Relaxed structures from a DFT study of the gas-phase reaction Si(CH3)3(NHSi(CH3)3) + Si(NH2)(OSiH3)3 → Si(CH3)3(NHSi(OSiH3)3) + Si(CH3)3(NH2); second reactant: a molecular model of an amino group on oxide, surface modeled: silicon oxynitride

They can include metastable forms and fragments. Learned potentials proposed many of the starting structures.

The products' complex (6 C, 30 H, 2 N, 3 O and 6 Si atoms, singlet), relaxed in ωB97X-D3(BJ):
47
pbc="F F F"
C -2.268 0.713 0.932
H -2.918 1.145 1.71
H -1.229 0.995 1.154
H -2.349 -0.383 1.008
Si -2.772 1.328 -0.758
C -2.563 3.181 -0.878
H -1.529 3.475 -0.641
H -2.799 3.547 -1.89
H -3.235 3.698 -0.173
C -4.561 0.868 -1.067
H -4.899 1.213 -2.057
H -4.696 -0.226 -1.028
H -5.224 1.315 -0.308
N -1.679 0.631 -1.927
H -1.703 1.006 -2.865
Si 2.39 1.027 -0.32
C 3.438 0.354 1.075
H 2.935 0.453 2.049
H 4.389 0.908 1.133
H 3.684 -0.708 0.92
C 1.852 2.783 0.035
H 1.199 3.157 -0.771
H 1.288 2.837 0.98
H 2.715 3.464 0.11
C 3.375 0.981 -1.908
H 3.683 -0.052 -2.137
H 4.282 1.604 -1.841
H 2.773 1.348 -2.755
N 0.96 0.054 -0.453
H -1.618 -0.379 -1.966
H 0.183 0.452 -0.981
Si 0.731 -1.538 0.029
O 1.963 -2.505 -0.433
Si 2.683 -3.78 0.31
H 3.501 -3.319 1.461
H 1.664 -4.747 0.794
H 3.564 -4.446 -0.681
O 0.627 -1.749 1.649
Si 0.36 -0.935 3.043
H -1.019 -1.201 3.523
H 0.537 0.527 2.85
H 1.334 -1.412 4.056
O -0.669 -2.083 -0.624
Si -1.823 -3.161 -0.181
H -2.211 -2.967 1.239
H -3.005 -2.922 -1.047
H -1.339 -4.552 -0.371

The reactants' complex (6 C, 30 H, 2 N, 3 O and 6 Si atoms, singlet), relaxed in ωB97X-D3(BJ):
47
pbc="F F F"
C -1.254 0.313 3.729
H -1.864 -0.603 3.686
H -1.937 1.176 3.661
H -0.767 0.354 4.717
Si 0.015 0.343 2.353
C 1.026 1.91 2.518
H 1.826 1.944 1.761
H 1.5 1.961 3.512
H 0.402 2.81 2.4
C 1.149 -1.141 2.464
H 1.897 -1.112 1.655
H 1.692 -1.158 3.422
H 0.585 -2.084 2.379
N -0.753 0.262 0.798
H -0.505 -0.569 0.274
Si -2.147 1.08 0.175
C -2.064 2.879 0.678
H -2.077 2.991 1.774
H -2.931 3.431 0.28
H -1.149 3.361 0.298
C -2.105 0.899 -1.688
H -1.209 1.374 -2.119
H -2.088 -0.168 -1.965
H -2.992 1.351 -2.159
C -3.745 0.346 0.819
H -4.622 0.866 0.398
H -3.802 0.419 1.916
H -3.823 -0.72 0.549
N 1.673 0.882 -1.089
H 0.928 1.047 -0.422
H 2.059 1.735 -1.462
Si 1.592 -0.527 -2.026
O 3.093 -1.122 -2.271
Si 4.437 -0.968 -1.33
H 5.436 -1.952 -1.814
H 4.996 0.403 -1.448
H 4.118 -1.246 0.094
O 0.714 -1.62 -1.181
Si 0.905 -3.221 -0.855
H -0.194 -3.62 0.056
H 0.828 -4.01 -2.111
H 2.214 -3.467 -0.201
O 0.92 -0.335 -3.491
Si -0.233 -0.979 -4.459
H -1.12 0.106 -4.946
H 0.412 -1.644 -5.619
H -1.038 -1.979 -3.71
